Relaxed structures: amorphous Si14Ge5Te45Se36

A learned potential made each cell by melting and quenching, and DFT then relaxed it at 0 K.

A cell of the glass, with its volume free (5 Ge, 36 Se, 14 Si and 45 Te atoms), relaxed in r2SCAN+rVV10:
100
Lattice="14.9093 0 0 0 14.9093 0 0 0 14.9093" pbc="T T T"
Te 13.893 12.6 0.05
Te 11.181 14.826 0.659
Te 4.082 0.981 0.909
Se 13.492 3.53 0.852
Te 2.376 9.251 1.146
Te 7.852 6.062 1.484
Te 4.189 13.231 1.636
Te 10.429 2.376 1.749
Te 1.394 1.525 1.819
Te 11.479 8.245 1.776
Te 7.757 1.735 2.127
Te 7.934 12.917 2.139
Te 1.653 4.553 2.338
Te 7.869 10.094 2.323
Te 4.347 3.981 2.65
Te 5.386 6.602 2.711
Te 10.604 13.235 2.814
Te 13.772 9.731 2.979
Se 9.334 4.995 3.185
Te 2.4 7.36 3.232
Te 5.351 10.192 3.401
Te 11.82 6.183 3.519
Te 13.823 0.343 4.312
Te 14.417 7.425 4.365
Te 1.412 10.551 4.416
Te 13.041 2.926 4.513
Se 2.006 13.212 4.659
Te 6.22 14.222 4.816
Te 0.451 4.308 5.216
Se 7.864 7.85 5.314
Ge 6.147 11.663 5.441
Te 2.713 1.121 5.457
Se 11.303 9.507 5.545
Se 6.645 4.435 5.834
Se 8.462 11.468 6.006
Si 9.187 9.347 6.398
Te 12.531 13.82 6.403
Se 10.296 0.346 6.53
Te 0.636 12.261 6.614
Si 8.063 6.031 6.688
Se 10.257 5.409 6.84
Te 3.565 6.638 6.766
Te 4.926 0.41 7.025
Se 4.527 11.232 7.142
Te 1.138 1.989 7.533
Si 5.435 5.184 7.624
Si 11.811 8.911 7.668
Se 13.123 7.046 8.002
Se 7.251 13.516 8.495
Si 10.233 1.31 8.593
Se 8.425 2.701 8.639
Se 9.724 8.9 8.593
Se 13.177 10.491 8.64
Se 7.049 6.417 8.691
Se 1.524 8.993 8.706
Si 10.104 4.234 8.819
Se 4.735 3.452 8.931
Te 1.058 14.458 8.908
Se 11.913 2.844 8.992
Si 5.713 11.853 8.969
Si 2.574 6.996 9.06
Si 14.257 8.571 9.287
Te 13.245 14.382 9.41
Se 1.342 5.229 9.866
Se 6.754 10.05 9.917
Se 10.096 14.667 10.317
Se 9.915 5.75 10.538
Ge 3.601 4.71 10.612
Se 4.286 7.012 10.624
Si 7.841 14.281 10.58
Se 4.395 12.492 10.731
Se 6.425 1.081 11.074
Se 0.379 11.656 11.38
Se 13.97 8.021 11.462
Te 11.132 11.229 11.749
Si 6.161 11.358 11.686
Se 13.368 0.073 12.012
Se 13.029 4.205 12.102
Ge 13.505 10.248 12.193
Si 10.757 4.524 12.255
Se 7.886 12.763 12.298
Te 1.199 2.323 12.362
Se 9.915 2.435 12.538
Ge 7.528 2.559 12.693
Si 14.857 13.429 12.748
Se 6.544 4.647 12.752
Te 3.911 3.453 12.874
Te 2.198 14.577 12.989
Te 8.093 8.448 13.104
Te 3.208 7.796 13.836
Te 5.799 10.078 13.81
Te 10.047 10.126 14.027
Te 1.444 5.618 14.088
Se 10.713 5.819 14.149
Si 12.901 5.092 14.213
Te 3.178 11.909 14.298
Se 14.044 10.105 14.49
Te 7.092 0.736 14.56
Ge 14.573 1.574 14.552
Se 14.182 6.891 14.829

A cell of the glass, with its volume free (5 Ge, 36 Se, 14 Si and 45 Te atoms), relaxed in r2SCAN+rVV10:
100
Lattice="14.9531 0 0 0 14.9531 0 0 0 14.9531" pbc="T T T"
Se 5.843 10.087 0.384
Se 10.342 2.622 0.488
Te 14.134 7.004 0.452
Se 14.062 3.401 0.759
Te 2.596 7.845 0.802
Si 7.642 11.487 0.772
Te 3.438 12.729 0.769
Te 5.692 2.448 0.892
Te 11.405 6.753 0.877
Se 9.198 9.832 1.195
Ge 14.89 1.217 1.278
Te 14.254 11.852 1.411
Te 8.688 0.038 1.804
Si 12.228 2.564 1.836
Te 2.576 5.188 1.988
Se 7.163 12.949 2.447
Se 12.972 0.51 2.506
Te 2.155 1.289 2.623
Te 5.681 4.934 2.581
Te 8.406 4.154 3.139
Te 11.013 12.21 3.108
Te 2.496 11.723 3.214
Se 13.105 10.697 3.382
Te 11.247 7.765 3.487
Se 11.557 3.697 3.669
Te 14.268 6.698 3.966
Ge 1.896 6.075 4.362
Te 8.837 6.579 4.352
Se 3.014 8.23 4.708
Ge 1.672 14.95 4.848
Te 5.176 3.36 5.016
Te 3.725 13.32 5.045
Te 7.121 0.578 5.119
Te 13.514 2.818 5.171
Se 14.576 13.743 5.231
Te 6.113 9.688 5.483
Te 9.984 12.021 5.583
Te 8.852 9.518 5.972
Se 0.67 10.334 6.106
Te 9.644 0.706 6.184
Te 3.001 4.651 6.253
Ge 13.786 6.634 6.484
Si 1.991 8.581 6.71
Se 1.402 1.409 6.84
Se 12.438 8.547 7.093
Te 5.424 1.279 7.301
Te 12.757 4.355 7.27
Si 0.011 14.618 7.32
Te 9.227 3.155 7.381
Se 6.102 6.274 7.634
Se 0.918 6.773 7.654
Si 5.56 8.534 7.661
Se 7.503 13.066 7.723
Se 12.571 11.86 8.06
Ge 14.881 11.269 8.177
Se 13.123 0.542 8.375
Se 3.45 9.011 8.433
Se 1.251 13.184 8.623
Te 5.262 12.443 8.713
Se 9.521 6.444 8.795
Te 7.353 2.168 9.103
Si 12.972 8.583 9.319
Te 9.182 11.887 9.274
Si 7.362 6.941 9.407
Se 6.801 9.171 9.488
Si 12.507 13.622 9.544
Te 3.694 3.503 9.848
Se 14.934 9.637 9.936
Te 0.991 3.047 9.972
Se 13.02 6.391 10.082
Se 10.363 13.934 10.292
Si 10.865 7.009 10.572
Se 11.193 9.288 10.609
Te 5.752 13.774 11.101
Se 6.708 5.814 11.305
Se 13.871 13.206 11.354
Te 1.624 6.718 11.774
Te 3.166 13.279 11.774
Te 4.446 1.908 11.983
Se 12.309 1.773 12.102
Te 3.401 10.503 12.138
Te 0.601 4.237 12.441
Se 10.315 5.922 12.494
Se 8.24 9.091 12.566
Si 8.201 6.827 12.712
Se 8.646 1.137 12.819
Si 13.248 14.77 12.899
Te 14.15 8.889 13.342
Te 3.798 7.079 13.408
Si 10.76 1.181 13.69
Se 8.356 12.54 13.814
Te 0.53 14.864 14.047
Se 11.577 14.119 14.316
Se 5.543 0.003 14.375
Te 3.397 3.133 14.355
Te 1.837 10.783 14.4
Te 12.575 10.843 14.395
Si 7.752 14.676 14.391
Si 7.671 8.821 14.801
Se 7.517 6.525 14.872

A cell of the glass, with its volume free (5 Ge, 36 Se, 14 Si and 45 Te atoms), relaxed in r2SCAN+rVV10:
100
Lattice="14.9382 0 0 0 14.9382 0 0 0 14.9382" pbc="T T T"
Te 13.628 12.048 0.034
Te 11.228 1.018 0.088
Se 5.913 4.335 0.231
Se 1.707 14.089 0.224
Te 10.56 9.342 0.308
Se 8.263 10.627 0.341
Se 13.205 7.642 0.683
Se 2.563 6.322 0.8
Se 2.472 2.793 0.858
Se 5.254 0.657 1.063
Se 11.373 4.064 1.401
Si 4.676 2.857 1.51
Te 14.28 1.073 1.817
Se 7.656 7.087 2.07
Ge 12.497 5.958 2.246
Ge 9.683 8.274 2.504
Si 7.755 11.013 2.545
Te 12.767 12.793 2.507
Ge 12.898 2.965 2.95
Se 5.647 10.189 2.93
Te 1.703 11.715 2.942
Te 7.577 13.439 3.215
Se 14.222 4.902 3.468
Si 6.297 8.107 3.599
Se 4.993 3.306 3.686
Se 4.365 6.905 3.719
Te 12.75 10.318 3.706
Te 1.364 1.056 3.759
Te 7.491 2.197 3.86
Se 11.184 7.063 3.916
Se 9.233 10.075 3.997
Se 0.965 7.999 4.148
Te 10.248 0.601 4.174
Te 8.838 4.551 4.25
Si 0.264 10.183 4.292
Se 11.988 2.279 5.042
Te 1.095 13.564 5.035
Se 1.916 4.923 5.563
Te 4.385 13.028 5.657
Se 6.953 8.063 5.801
Si 4.922 7.001 5.923
Te 7.184 12.487 5.871
Si 1.359 8.364 6.376
Te 3.75 1.613 6.581
Se 0.538 10.496 6.571
Te 12.187 12.594 6.842
Te 9.279 3.949 6.943
Se 5.456 4.991 6.904
Si 3.378 4.056 7.102
Te 9.651 14.564 7.092
Se 3.519 8.324 7.189
Se 13.883 3.711 7.414
Si 0.691 5.161 7.49
Se 7.412 1.094 7.579
Te 11.057 6.12 7.581
Te 1.419 0.684 7.779
Se 14.862 7.289 7.8
Te 10.553 10.559 7.861
Te 3.577 12.028 8.119
Te 11.238 1.446 8.483
Se 2.28 4.557 9.039
Te 9.189 7.518 9.039
Te 6.54 12.379 8.999
Te 13.062 13.962 9.204
Te 12.731 4.738 9.553
Ge 7.766 1.816 9.817
Te 9.295 12.775 9.848
Te 2.779 14.307 9.753
Se 9.019 3.897 10.018
Se 5.666 6.513 10.177
Te 11.56 8.903 10.187
Te 0.057 12.008 10.16
Se 5.734 2.908 10.546
Si 7.026 4.767 10.799
Te 3.504 10.124 11.081
Te 13.251 1.645 11.195
Ge 5.995 10.99 11.194
Te 8.649 0.079 11.518
Se 7.721 9.296 11.598
Te 13.555 10.37 11.782
Te 1.59 1.69 11.88
Si 6.515 7.412 12.121
Te 11.561 6.439 12.154
Se 3.186 4.912 12.571
Se 7.885 5.696 12.718
Se 0.509 7.564 12.746
Se 3.882 0.929 12.767
Te 11.259 2.677 12.834
Te 2.48 11.979 12.958
Te 6.29 12.885 12.967
Te 11.421 12.202 13.179
Te 14.771 0.013 13.264
Si 13.606 6.49 13.591
Si 1.473 5.768 13.79
Se 5.144 7.861 13.883
Se 14.552 4.453 14.081
Si 4.319 5.769 14.371
Te 4.563 11.596 14.694
Te 9.658 13.69 14.836
Si 3.242 0.81 14.933

A cell of the glass, with its volume free (5 Ge, 36 Se, 14 Si and 45 Te atoms), relaxed in r2SCAN+rVV10:
100
Lattice="15.1191 0 0 0 15.1191 0 0 0 15.1191" pbc="T T T"
Si 5.199 6.796 0.194
Te 7.619 12.507 0.166
Se 3.579 5.167 0.259
Te 13.243 11.053 0.258
Te 1.658 11.902 0.46
Te 9.112 8.747 1.025
Te 8.796 0.316 1.134
Se 7.114 5.966 1.109
Se 4.475 8.801 1.085
Ge 6.73 3.575 1.164
Se 5.435 13.522 1.215
Se 2.593 0.723 1.334
Te 14.402 8.765 1.382
Se 8.959 2.909 1.582
Te 11.592 5.444 1.681
Te 11.466 12.179 2.14
Ge 1.425 13.901 2.112
Si 3.742 4.669 2.513
Se 14.296 14.39 2.54
Te 0.566 6.127 2.906
Te 8.676 10.757 2.874
Se 5.256 3.034 2.98
Se 1.733 3.83 3.136
Te 10.512 7.497 3.119
Te 9.689 14.464 3.633
Se 4.368 6.482 3.764
Se 2.097 9.556 3.967
Se 2.455 13.223 4.149
Te 6.398 9.703 4.239
Si 2.317 7.306 4.321
Te 12.999 10.995 4.391
Te 14.733 0.899 4.565
Te 7.307 13.966 4.934
Te 8.141 5.72 4.956
Si 1.692 14.89 5.494
Te 14.291 4.538 5.653
Si 7.625 8.088 5.745
Se 3.295 1.402 5.862
Te 12.595 13.271 5.884
Te 7.157 1.437 5.97
Si 1.804 9.459 6.248
Se 6.21 4.606 6.351
Se 9.663 8.864 6.383
Te 8.753 11.373 6.433
Te 12.335 6.264 6.523
Se 2.071 7.211 6.603
Te 9.759 1.695 6.774
Te 14.636 10.285 6.937
Se 3.51 10.837 6.97
Te 14.488 2.454 7.471
Se 6.103 8.095 7.451
Se 1.469 14.082 7.623
Si 3.328 0.292 7.864
Te 10.872 12.392 7.886
Si 6.517 5.967 8.135
Te 5.454 14.029 8.05
Te 13.534 7.961 8.331
Te 1.615 3.699 8.614
Se 8.581 5.72 9.115
Si 3.378 10.882 9.252
Ge 9.461 1.812 9.362
Te 6.902 2.014 9.779
Se 5.094 5.443 9.838
Te 2.919 1.703 9.933
Se 4.402 12.785 10.032
Se 10.969 3.555 10.081
Te 10.347 9.446 10.108
Se 1.316 10.735 10.227
Se 4.379 9.06 10.251
Se 1.665 6.828 10.439
Ge 7.168 4.463 10.57
Se 14.092 1.18 10.703
Se 10.504 0.153 10.785
Te 12.688 6.424 10.961
Si 11.969 1.862 11.249
Si 2.292 8.879 11.176
Te 8.852 11.878 11.187
Te 13.074 12.54 11.314
Te 12.815 9.819 11.495
Te 8.638 8.585 12.125
Te 15.079 6.291 12.291
Te 9.851 6.152 12.656
Te 7.105 13.878 12.802
Si 14.454 1.513 12.94
Se 7.663 4.818 12.885
Se 5.433 7.49 13.132
Se 4.867 11.248 13.128
Se 3.397 14.619 13.059
Te 8.062 1.315 13.313
Se 12.406 2.445 13.443
Se 1.281 2.643 13.422
Se 1.978 8.924 13.469
Te 10.106 11.216 13.61
Te 11.785 13.444 13.655
Si 4.184 9.234 13.98
Se 14.897 14.693 14.055
Te 5.658 2.449 14.162
Si 1.823 0.58 14.306
Ge 3.897 12.846 14.653
Te 12.98 6.978 14.944

A cell of the glass, with its volume free (5 Ge, 36 Se, 14 Si and 45 Te atoms), relaxed in r2SCAN+rVV10:
100
Lattice="15.071 0 0 0 15.071 0 0 0 15.071" pbc="T T T"
Te 9.708 8.866 0.049
Te 11.164 3.517 0.175
Te 8.514 4.498 0.23
Se 8.311 12.967 0.321
Te 1.328 5.14 0.484
Si 8.337 0.151 0.843
Se 5.006 4.492 0.837
Te 3.349 8.886 0.828
Te 12.432 5.735 1.134
Se 11.913 12.043 1.123
Se 6.193 0.741 1.461
Te 3.967 12.983 1.523
Si 0.526 1.483 1.601
Te 8.482 6.898 1.578
Te 2.029 11.079 1.815
Se 14.726 14.443 1.837
Si 9.951 12.96 1.911
Se 2.789 1.471 1.982
Ge 3.032 3.884 2.081
Se 9.952 0.11 2.465
Se 14.667 3.014 3.039
Se 12.309 8.712 3.069
Si 11.968 10.98 3.135
Te 4.749 8.308 3.251
Te 5.935 10.647 3.843
Te 6.106 1.049 3.973
Te 9.689 11.581 4.007
Se 6.895 4.723 4.147
Se 3.139 4.96 4.234
Te 1.062 8.217 4.21
Se 13.786 11.654 4.344
Te 10.336 5.88 4.395
Ge 13.891 9.295 4.76
Se 1.002 14.822 4.835
Si 14.804 1.653 4.887
Se 12.707 0.738 5.206
Se 9.392 2.169 5.239
Te 6.751 13.844 5.306
Si 8.712 4.327 5.546
Si 5.025 4.666 5.461
Te 4.529 12.266 5.751
Te 12.44 4.806 5.889
Si 11.483 2.394 6.165
Se 0.649 2.769 6.643
Te 2.223 9.082 6.641
Se 4.983 2.884 6.878
Se 4.863 6.364 7.005
Se 13.176 8.756 6.988
Ge 1.308 0.479 7.104
Te 1.015 11.521 7.066
Se 12.234 12.412 7.393
Te 7.178 8.862 7.507
Se 3.54 15.065 7.692
Se 8.522 4.778 7.78
Te 8.292 11.377 7.782
Si 13.789 10.766 7.875
Se 11.481 1.94 8.372
Si 4.666 4.551 8.412
Te 7.725 0.563 8.679
Te 11.684 5.584 8.804
Te 14.653 14.717 8.849
Ge 9.248 2.701 8.886
Te 5.726 12.635 9.125
Te 14.362 5.448 9.281
Se 2.661 4.651 9.496
Te 3.653 10.071 9.627
Si 11.87 12.14 9.638
Te 5.981 8.474 9.927
Te 3.127 13.738 9.94
Se 6.036 4.321 10.217
Se 13.538 10.655 10.153
Te 1.528 8.503 10.338
Te 9.652 11.198 10.405
Te 0.837 1.305 10.663
Se 11.907 14.187 10.675
Te 9.921 7.942 10.896
Te 14.166 3.391 11.142
Se 9.346 3.307 11.229
Si 4.045 4.568 11.318
Te 8.189 0.529 11.484
Te 10.896 5.429 11.675
Te 6.786 12.685 11.869
Se 5.853 14.962 12.509
Se 4.057 6.388 12.713
Te 2.886 12.057 12.697
Si 12.274 13.241 12.728
Se 3.442 2.952 12.802
Se 11.235 11.26 12.809
Te 8.074 8.593 12.885
Te 0.067 6.555 12.995
Te 1.159 9.127 13.06
Se 14.541 13.051 13.194
Te 5.214 10.77 13.347
Te 12.68 7.464 14.092
Se 8.72 1.574 14.234
Si 3.483 4.774 14.242
Se 11.729 14.958 14.157
Te 2.999 14.314 14.372
Se 14.975 1.976 14.519
Ge 14.039 14.851 14.657

A cell of the glass, with its volume free (5 Ge, 36 Se, 14 Si and 45 Te atoms), relaxed in r2SCAN+rVV10:
100
Lattice="15.0929 0 0 0 15.0929 0 0 0 15.0929" pbc="T T T"
Te 3.626 6.418 0.107
Se 2.443 0.341 0.239
Si 7.136 3.468 0.324
Te 5.406 10.181 0.345
Se 9.256 11.168 0.308
Se 6.758 8.04 0.517
Ge 8.972 8.863 0.813
Te 13.879 13.133 0.815
Te 14.993 10.554 0.872
Se 12.347 4.777 1.291
Se 12.944 9.059 1.348
Te 2.005 8.095 1.601
Si 2.988 13.64 1.552
Se 5.664 2.377 1.704
Te 1.03 3.383 1.76
Se 8.04 4.959 1.83
Se 8.898 14.136 2.15
Si 9.443 11.957 2.445
Se 5.071 13.729 2.468
Te 3.98 9.79 2.639
Si 13.93 4.169 2.85
Se 9.922 8.227 2.921
Si 6.328 4.07 3.091
Te 4.761 6.02 3.368
Te 11.754 11.735 3.379
Se 1.674 13.281 3.387
Se 9.965 1.942 3.576
Se 7.774 11.169 3.83
Se 14.703 6.031 3.981
Se 13.22 2.48 4.18
Ge 9.353 14.89 4.368
Te 2.719 4.583 4.466
Si 8.659 9.203 4.542
Ge 3.771 13.701 4.487
Te 0.644 1.68 4.683
Se 9.905 5.431 4.773
Te 0.247 10.624 5.101
Se 6.671 3.297 5.226
Te 12.828 7.326 5.166
Te 3.706 1.048 5.349
Ge 9.052 3.288 5.26
Se 6.918 8.052 5.482
Te 1.957 8.524 5.502
Te 11.124 13.378 5.679
Te 7.225 15.06 5.905
Te 4.856 11.896 6.037
Se 10.015 9.357 6.4
Te 14.795 14.735 6.539
Ge 10.275 5.291 7.117
Te 13.64 10.271 7.192
Te 3.046 4.713 7.278
Si 8.224 8.27 7.363
Se 9.78 2.97 7.487
Te 0.594 3.298 7.531
Te 12.7 6.093 7.581
Te 8.468 13.219 7.717
Te 2.498 0.356 8.055
Te 2.83 8.996 8.112
Te 3.054 11.76 8.123
Se 13.756 1.206 8.266
Te 10.553 14.836 8.356
Se 8.661 6.395 8.539
Te 14.718 12.417 8.735
Te 4.682 1.984 8.931
Te 7.191 9.925 8.975
Se 6.614 13.923 9.535
Te 0.662 6.61 9.746
Te 15.075 3.929 10.239
Se 12.579 12.415 10.183
Te 0.842 0.077 10.414
Se 12.284 8.59 10.395
Se 7.678 2.501 11.094
Se 3.91 3.165 11.089
Te 11.193 2.461 11.238
Si 14.303 7.996 11.296
Si 13.103 10.524 11.339
Te 6.766 8.652 11.388
Se 0.252 10.032 11.41
Te 7.404 12.704 11.591
Te 3.015 13.794 11.611
Te 4.082 9.219 11.771
Si 5.78 2.743 12.327
Te 13.075 0.791 12.383
Te 12.273 4.751 12.387
Te 9.476 14.277 12.501
Te 2.847 6.898 12.58
Si 8.056 1.204 12.976
Se 12.104 10.841 13.341
Se 5.861 0.78 13.52
Se 14.048 7.328 13.496
Se 14.783 13.445 13.489
Se 6.035 4.577 13.708
Si 1.919 13.767 13.849
Te 0.517 3.986 14.202
Te 10.225 7.406 14.172
Si 12.365 8.737 14.262
Si 13.149 3.647 14.546
Se 9.003 2.371 14.714
Se 12.483 1.476 14.78
Se 2.71 11.98 15.068
